Relaxed structures: CaRhP

Films of CaRhP were cut with (100) or (110) faces. Each has the bulk's composition, and bare surfaces. Indices refer to the conventional cell of the ordered crystal (I41md). The in-plane lattice was held at the bulk's, and all atoms relaxed.

CaRhP (I41md), relaxed in r2SCAN:
{"group": "I4_1md", "cell": {"a": 4.148, "c": 13.288}, "sites": [["Ca", "4a", 0, 0, 0.7496], ["P", "4a", 0, 0, 0.1649], ["Rh", "4a", 0, 0, 0.3362]]}

CaRhP (I41md), relaxed in PBEsol:
{"group": "I4_1md", "cell": {"a": 4.117, "c": 13.215}, "sites": [["Ca", "4a", 0, 0, 0.7497], ["P", "4a", 0, 0, 0.1648], ["Rh", "4a", 0, 0, 0.3362]]}

The (100) surface of CaRhP (I41md), 8.2 Å film, relaxed in r2SCAN:
24
Lattice="4.1475 0 0 0 13.2893 0 0 0 19.1749" pbc="T T F"
P 2.074 1.223 6.273
Rh 0 2.023 6.412
Ca 2.074 6.218 6.546
Ca 0 10.437 6.576
P 0 4.209 6.701
Rh 2.074 12.383 6.914
P 0 7.832 8.178
Rh 2.074 8.851 8.154
Rh 0 5.557 8.542
Ca 2.074 3.18 8.611
P 2.074 11.024 8.685
Ca 0 0.116 8.755
Ca 2.074 6.761 10.42
P 0 4.379 10.49
Ca 0 9.824 10.564
Rh 2.074 12.201 10.633
P 2.074 1.188 10.997
Rh 0 2.207 11.021
Rh 0 5.739 12.261
P 2.074 10.853 12.474
Ca 2.074 3.793 12.599
Ca 0 12.863 12.629
Rh 2.074 8.668 12.763
P 0 7.867 12.902

The (100) surface of CaRhP (I41md), 8.2 Å film, relaxed in PBEsol:
24
Lattice="4.1169 0 0 0 13.2148 0 0 0 19.1749" pbc="T T F"
P 2.058 1.214 6.292
Rh 0 2.003 6.433
Ca 2.058 6.194 6.574
Ca 0 10.377 6.599
P 0 4.179 6.703
Rh 2.058 12.307 6.913
P 0 7.795 8.196
Rh 2.058 8.804 8.165
Rh 0 5.527 8.53
Ca 2.058 3.16 8.618
P 2.058 10.973 8.698
Ca 0 0.111 8.76
Ca 2.058 6.718 10.415
P 0 4.366 10.476
Ca 0 9.767 10.557
Rh 2.058 12.135 10.644
P 2.058 1.188 10.979
Rh 0 2.197 11.01
Rh 0 5.7 12.262
P 2.058 10.787 12.472
Ca 2.058 3.769 12.575
Ca 0 12.802 12.601
Rh 2.058 8.61 12.742
P 0 7.821 12.883

The (110) surface of CaRhP (I41md), 10.2 Å film, relaxed in r2SCAN:
21
Lattice="5.8655 0 0 -2.9327 6.6446 0 0 0 21.7326" pbc="T T F"
Rh -0.229 1.169 6.546
P 3.1 5.636 6.541
Ca 0.079 6.57 6.517
Ca 1.502 3.299 7.886
Rh -1.36 4.393 7.867
P 4.345 2.178 8.006
Ca -2.874 6.637 9.348
P 0.004 5.492 9.365
Rh 2.952 1.127 9.46
P 1.466 2.24 10.866
Ca -1.466 3.356 10.866
Rh 1.466 4.525 10.866
Rh -0.019 1.127 12.273
P 2.929 5.492 12.368
Ca -0.058 6.637 12.385
P 4.453 2.178 13.727
Ca 1.431 3.299 13.847
Rh -1.573 4.393 13.865
Rh 3.161 1.169 15.187
P -0.167 5.636 15.192
Ca 2.854 6.57 15.215

The (110) surface of CaRhP (I41md), 10.2 Å film, relaxed in PBEsol:
21
Lattice="5.8221 0 0 -2.9111 6.6074 0 0 0 21.7326" pbc="T T F"
Rh -0.202 1.168 6.584
P 3.074 5.6 6.571
Ca 0.088 6.548 6.558
Ca 1.511 3.278 7.918
Rh -1.334 4.364 7.863
P 4.326 2.16 8.043
P 0.009 5.454 9.361
Ca -2.835 6.595 9.354
Rh 2.95 1.114 9.495
P 1.456 2.233 10.866
Ca -1.456 3.354 10.866
Rh 1.456 4.508 10.866
Rh -0.039 1.114 12.237
P 2.902 5.454 12.372
Ca -0.076 6.595 12.378
P 4.407 2.16 13.69
Ca 1.4 3.278 13.814
Rh -1.577 4.364 13.869
Rh 3.114 1.168 15.148
P -0.163 5.6 15.161
Ca 2.823 6.548 15.175
